Relaxed structures: P21/m ZrTe3(10-1) on Pnma NaMgF3(010)

2 cells of ZrTe3(10-1) on 3 of NaMgF3(010), with [010] along [101]; the film is strained by +2.7% and −5.0% in the plane and +0.4% along its normal. The learned potential PET-MAD placed the film on the substrate, for up to three pairs of terminations. DFT then relaxed up to 6 Å on each side of the interface, with the rest of the substrate held and the rest of the film rigid, and the same atoms of each slab alone.

The interface (90 F, 30 Mg, 30 Na, 36 Te and 12 Zr atoms), relaxed in r2SCAN+rVV10:
198
Lattice="5.2688 5.4421 0 -10.5376 5.4421 0 0 0 48" pbc="T T F"
F -2.225 2.548 7.003
F -5.681 5.267 7.005
F -0.412 5.267 7.005
F 4.857 5.267 7.005
F -7.494 7.99 7.003
F -2.225 7.99 7.003
Na -5.337 3.05 7.176
Na -0.069 3.05 7.176
Na -7.835 5.772 7.18
Na -2.566 5.772 7.18
Na 2.703 5.772 7.18
Na -5.337 8.492 7.176
F 1.023 1.641 8.548
F -3.661 4.364 8.549
F 1.608 4.364 8.549
F -4.246 7.083 8.548
F 1.023 7.083 8.548
F -3.661 9.806 8.549
Mg -2.646 2.728 8.902
Mg 2.622 2.728 8.902
Mg -10.528 5.449 8.904
Mg -5.259 5.449 8.904
Mg 0.01 5.449 8.904
Mg -2.646 8.17 8.902
F -1.603 1.087 9.282
F -6.302 3.808 9.284
F -1.033 3.808 9.284
F -6.871 6.529 9.282
F -1.603 6.529 9.282
F -6.302 9.25 9.284
Na -0.081 2.422 10.831
F -3.135 2.887 10.813
F 2.134 2.887 10.813
Na -7.826 5.144 10.829
Na -2.557 5.144 10.829
Na 2.712 5.144 10.829
F -10.039 5.611 10.813
F -4.771 5.611 10.813
F 0.498 5.611 10.813
Na -5.35 7.864 10.831
Na -0.081 7.864 10.831
F -3.135 8.329 10.813
F -1.586 1.101 12.336
F -6.317 3.822 12.336
F -1.048 3.822 12.336
F -6.855 6.543 12.336
F -1.586 6.543 12.336
F -6.317 9.264 12.336
Mg 0 0 12.717
Mg -2.634 2.721 12.717
Mg 2.634 2.721 12.717
Mg -5.269 5.442 12.717
Mg 0 5.442 12.717
Mg -2.634 8.163 12.717
F 1.048 1.62 13.098
F -3.683 4.341 13.098
F 1.586 4.341 13.098
F -4.22 7.062 13.098
F 1.048 7.062 13.098
F -3.683 9.783 13.098
F -2.125 2.548 14.605
Na -5.195 3.017 14.605
Na 0.074 3.017 14.605
F -5.778 5.269 14.605
F -0.509 5.269 14.605
F 4.76 5.269 14.605
Na -7.977 5.738 14.605
Na -2.708 5.738 14.605
Na 2.56 5.738 14.605
F -7.394 7.99 14.605
F -2.125 7.99 14.605
Na -5.195 8.459 14.605
F 1.048 1.62 16.113
F -3.683 4.341 16.113
F 1.586 4.341 16.113
F -4.22 7.062 16.113
F 1.048 7.062 16.113
F -3.683 9.783 16.113
Mg 0 0 16.493
Mg -2.634 2.721 16.493
Mg 2.634 2.721 16.493
Mg -5.269 5.442 16.493
Mg 0 5.442 16.493
Mg -2.634 8.163 16.493
F -1.586 1.101 16.874
F -6.317 3.822 16.874
F -1.048 3.822 16.874
F -6.855 6.543 16.874
F -1.586 6.543 16.874
F -6.317 9.264 16.874
Na -0.074 2.425 18.382
F -3.143 2.894 18.382
F 2.125 2.894 18.382
Na -7.829 5.146 18.382
Na -2.56 5.146 18.382
Na 2.708 5.146 18.382
F -10.028 5.615 18.382
F -4.76 5.615 18.382
F 0.509 5.615 18.382
Na -5.343 7.867 18.382
Na -0.074 7.867 18.382
F -3.143 8.336 18.382
F -1.576 1.106 19.878
F -6.325 3.828 19.863
F -1.05 3.824 19.889
F -6.849 6.543 19.89
F -1.579 6.538 19.907
F -6.317 9.261 19.891
Mg -2.626 2.714 20.288
Mg -5.268 5.43 20.284
Mg 0.014 5.427 20.281
Mg 5.261 5.44 20.279
Mg -7.899 8.156 20.284
Mg -2.634 8.159 20.27
F 1.052 1.614 20.705
F -3.683 4.333 20.695
F 1.608 4.337 20.686
F -4.214 7.049 20.703
F 1.057 7.054 20.673
F -3.696 9.776 20.679
F -2.126 2.534 22.19
Na -5.137 2.949 22.248
F -5.825 5.249 22.173
F -0.444 5.258 22.178
F 4.756 5.282 22.18
Na -8.029 5.708 22.225
F -7.378 7.982 22.185
F -2.112 8.067 22.15
Na 0.095 2.977 22.313
Na -2.675 5.7 22.263
Na 2.517 5.702 22.285
Na -5.162 8.431 22.256
F -3.768 4.261 23.72
F 1.16 1.526 23.804
F -4.161 6.997 23.8
F 1.143 6.973 23.795
F -3.74 9.72 23.807
F 1.546 4.258 23.865
Mg -5.32 5.421 24.025
Mg -2.559 8.181 24.019
Mg -2.575 2.73 24.098
Mg -0.049 5.447 24.092
Mg 5.213 5.447 24.057
Mg -7.809 8.159 24.069
F -1.616 6.545 24.277
F -1.023 3.815 24.424
F -1.537 1.129 24.513
F -6.801 6.559 24.523
F -6.297 9.271 24.463
F -6.331 3.84 24.58
Te -3.142 3.329 27.1
Te -0.457 6.034 27.167
Te -3.374 8.85 27.239
Te 0.422 2.483 27.292
Te 3.074 5.196 27.325
Te -6.038 6.178 27.302
Zr -5.83 3.331 28.133
Zr -3.174 6.025 28.153
Zr -1.595 1.784 29.339
Zr 1.05 4.501 29.356
Te 1.294 1.599 29.756
Te 3.924 4.327 29.794
Te -5.441 5.602 29.938
Te -2.826 8.333 29.925
Te -1.711 4.549 30.333
Te 0.918 7.275 30.33
Te -1.423 1.592 32.504
Te 1.211 4.313 32.504
Te -8.325 6.038 32.724
Te -5.691 8.759 32.724
Te -4.422 4.539 32.828
Te -1.787 7.26 32.828
Zr -1.576 4.397 33.418
Zr 1.058 7.118 33.418
Zr -10.361 5.37 34.739
Zr -7.726 8.091 34.739
Te -7.517 5.236 35.342
Te -4.883 7.957 35.342
Te -3.606 3.713 35.429
Te -0.972 6.434 35.429
Te 0.025 2.736 35.654
Te 2.659 5.457 35.654
Te -7.626 7.986 37.799
Te -4.991 10.707 37.799
Te -6.534 4.229 38.142
Te -3.9 6.95 38.142
Te -2.732 2.762 38.342
Te -0.098 5.483 38.342
Zr 0.158 2.584 38.797
Zr 2.793 5.305 38.797
Zr -6.163 6.513 39.948
Zr -3.529 9.235 39.948
Te -1.802 1.843 40.822
Te 0.832 4.564 40.822
Te -6.042 3.75 40.925
Te -3.408 6.471 40.925
Te -8.84 6.487 41.048
Te -6.206 9.208 41.048

The strained slab of P21/m ZrTe3(10-1) alone (36 Te and 12 Zr atoms), relaxed in r2SCAN+rVV10:
48
Lattice="5.2688 5.4421 0 -10.5376 5.4421 0 0 0 28" pbc="T T F"
Te -3.087 3.272 6.975
Te -0.452 5.993 6.975
Te -5.902 6.03 7.137
Te -3.267 8.752 7.137
Te 0.425 2.464 7.251
Te 3.06 5.185 7.251
Zr -5.744 3.233 8.085
Zr -3.11 5.954 8.085
Zr -1.563 1.744 9.277
Zr 1.071 4.465 9.277
Te 1.329 1.56 9.705
Te 3.963 4.281 9.705
Te -5.44 5.577 9.832
Te -2.805 8.297 9.833
Te -1.681 4.505 10.267
Te 0.953 7.226 10.267
Te -1.396 1.562 12.428
Te 1.238 4.283 12.428
Te -8.298 6.008 12.648
Te -5.664 8.729 12.648
Te -4.395 4.509 12.751
Te -1.76 7.23 12.751
Zr -1.549 4.367 13.341
Zr 1.085 7.088 13.341
Zr -10.334 5.34 14.663
Zr -7.7 8.061 14.663
Te -7.49 5.206 15.266
Te -4.856 7.927 15.266
Te -3.579 3.682 15.353
Te -0.945 6.403 15.353
Te 0.052 2.706 15.578
Te 2.686 5.427 15.578
Te -7.599 7.955 17.723
Te -4.964 10.676 17.723
Te -6.507 4.199 18.065
Te -3.873 6.92 18.065
Te -2.705 2.732 18.265
Te -0.071 5.453 18.265
Zr 0.185 2.553 18.721
Zr 2.82 5.274 18.721
Zr -6.136 6.483 19.871
Zr -3.502 9.204 19.871
Te -1.775 1.813 20.746
Te 0.859 4.534 20.746
Te -6.016 3.719 20.848
Te -3.381 6.44 20.848
Te -8.813 6.457 20.972
Te -6.179 9.178 20.972

The interface (90 F, 30 Mg, 30 Na, 36 Te and 12 Zr atoms), relaxed in r2SCAN+rVV10:
198
Lattice="5.2688 5.4421 0 -10.5376 5.4421 0 0 0 48" pbc="T T F"
F -6.387 3.922 6.947
F -1.118 3.922 6.947
F -6.387 9.364 6.947
F -1.519 1.197 6.958
F -6.788 6.639 6.958
F -1.519 6.639 6.958
Mg -2.555 2.751 7.415
Mg -5.347 5.469 7.414
Mg -0.078 5.469 7.414
Mg 5.191 5.469 7.414
Mg -7.824 8.193 7.415
Mg -2.555 8.193 7.415
F 1.152 1.542 7.647
F -3.789 4.262 7.645
F 1.48 4.262 7.645
F -4.116 6.985 7.647
F 1.153 6.985 7.647
F -3.788 9.704 7.645
Na -5.156 2.989 9.207
Na 0.112 2.989 9.207
Na -8.012 5.715 9.208
Na -2.743 5.715 9.208
Na 2.526 5.715 9.208
Na -5.156 8.431 9.207
F -2.118 2.574 9.291
F -5.786 5.287 9.291
F -0.518 5.287 9.291
F 4.751 5.287 9.291
F -7.386 8.016 9.291
F -2.118 8.016 9.291
F 1.056 1.612 10.772
F -3.691 4.332 10.771
F 1.578 4.332 10.771
F -4.213 7.054 10.772
F 1.056 7.054 10.772
F -3.691 9.774 10.771
Mg -2.633 2.719 11.187
Mg -5.269 5.439 11.187
Mg -0.001 5.439 11.187
Mg -7.901 8.161 11.187
Mg -2.633 8.161 11.187
Mg -5.269 10.881 11.187
F -1.58 1.108 11.572
F -6.323 3.83 11.578
F -1.055 3.83 11.578
F -6.848 6.55 11.572
F -1.58 6.55 11.572
F -6.323 9.273 11.578
Na -0.074 2.425 13.082
F -3.143 2.894 13.082
F 2.125 2.894 13.082
Na -7.829 5.146 13.082
Na -2.56 5.146 13.082
Na 2.708 5.146 13.082
F -10.028 5.615 13.082
F -4.76 5.615 13.082
F 0.509 5.615 13.082
Na -5.343 7.867 13.082
Na -0.074 7.867 13.082
F -3.143 8.336 13.082
F -1.586 1.101 14.589
F -6.317 3.822 14.589
F -1.048 3.822 14.589
F -6.855 6.543 14.589
F -1.586 6.543 14.589
F -6.317 9.264 14.589
Mg 0 0 14.97
Mg -2.634 2.721 14.97
Mg 2.634 2.721 14.97
Mg -5.269 5.442 14.97
Mg 0 5.442 14.97
Mg -2.634 8.163 14.97
F 1.048 1.62 15.351
F -3.683 4.341 15.351
F 1.586 4.341 15.351
F -4.22 7.062 15.351
F 1.048 7.062 15.351
F -3.683 9.783 15.351
F -2.125 2.548 16.858
Na -5.195 3.017 16.858
Na 0.074 3.017 16.858
F -5.778 5.269 16.858
F -0.509 5.269 16.858
F 4.76 5.269 16.858
Na -7.977 5.738 16.858
Na -2.708 5.738 16.858
Na 2.56 5.738 16.858
F -7.394 7.99 16.858
F -2.125 7.99 16.858
Na -5.195 8.459 16.858
F 1.048 1.62 18.366
F -3.683 4.341 18.366
F 1.586 4.341 18.366
F -4.22 7.062 18.366
F 1.048 7.062 18.366
F -3.683 9.783 18.366
Mg 0 0 18.746
Mg -2.634 2.721 18.746
Mg 2.634 2.721 18.746
Mg -5.269 5.442 18.746
Mg 0 5.442 18.746
Mg -2.634 8.163 18.746
F -1.586 1.101 19.127
F -6.317 3.822 19.127
F -1.048 3.822 19.127
F -6.855 6.543 19.127
F -1.586 6.543 19.127
F -6.317 9.264 19.127
Na -0.074 2.415 20.643
F -3.127 2.911 20.643
F 2.142 2.867 20.647
Na 2.716 5.134 20.646
Na -7.832 5.156 20.649
Na -2.568 5.162 20.64
F 0.505 5.628 20.63
Na -5.346 7.873 20.646
Na -0.069 7.887 20.644
F -10.046 5.598 20.66
F -4.78 5.618 20.655
F -3.134 8.339 20.66
F -1.601 1.102 22.16
F -6.311 3.814 22.189
F -1.025 3.833 22.171
F -6.881 6.522 22.199
F -1.598 6.542 22.19
F -6.296 9.237 22.185
Mg 0.034 5.466 22.525
Mg -2.63 2.748 22.551
Mg 2.626 2.719 22.568
Mg 5.256 5.444 22.585
Mg -5.264 5.458 22.573
Mg -2.662 8.183 22.583
F 1.639 4.381 22.833
F 1.006 1.647 22.916
F -3.649 4.387 22.895
F -4.267 7.107 22.929
F 1.034 7.115 22.86
F -3.669 9.822 22.967
Na -5.328 3.036 24.255
Na -0.059 3.077 24.252
Na -2.486 5.738 24.258
Na 2.587 5.82 24.259
F -2.184 2.553 24.442
F -0.282 5.283 24.428
Na -7.862 5.774 24.374
Na -5.363 8.484 24.373
F -5.702 5.246 24.465
F 4.755 5.261 24.471
F -7.527 7.995 24.474
F -2.214 7.968 24.477
Te 0.516 7.773 27.21
Te 0.771 2.253 27.333
Te 3.419 4.968 27.324
Te -2.148 5.061 27.252
Te -3.061 8.654 27.341
Te -5.728 5.958 27.369
Zr -2.058 2.346 28.218
Zr 0.564 5.074 28.221
Zr -6.3 3.892 29.391
Zr -3.669 6.614 29.405
Te -3.911 9.511 29.821
Te -6.538 6.783 29.864
Te 0.199 2.776 30.017
Te 2.845 5.476 29.987
Te -3.548 3.843 30.4
Te -0.911 6.569 30.398
Te -6.467 4.085 32.565
Te -3.832 6.806 32.565
Te -7.468 7.802 32.785
Te -4.833 10.523 32.785
Te -0.834 3.859 32.888
Te 1.801 6.58 32.888
Zr -3.679 4.001 33.479
Zr -1.045 6.722 33.479
Zr -8.067 5.749 34.8
Zr -5.432 8.47 34.8
Te -0.372 0.441 35.403
Te 2.262 3.162 35.403
Te -1.649 4.685 35.49
Te 0.985 7.407 35.49
Te -5.28 5.662 35.715
Te -2.646 8.383 35.715
Te -8.167 5.855 37.86
Te -5.533 8.576 37.86
Te -1.355 1.448 38.202
Te 1.279 4.169 38.202
Te -5.157 2.915 38.403
Te -2.523 5.636 38.403
Zr -5.414 5.814 38.858
Zr -2.779 8.536 38.858
Zr 0.908 1.885 40.008
Zr 3.542 4.606 40.008
Te -6.088 3.834 40.883
Te -3.453 6.555 40.883
Te -1.847 1.927 40.985
Te 0.787 4.648 40.985
Te -6.953 7.353 41.109
Te -4.318 10.074 41.109
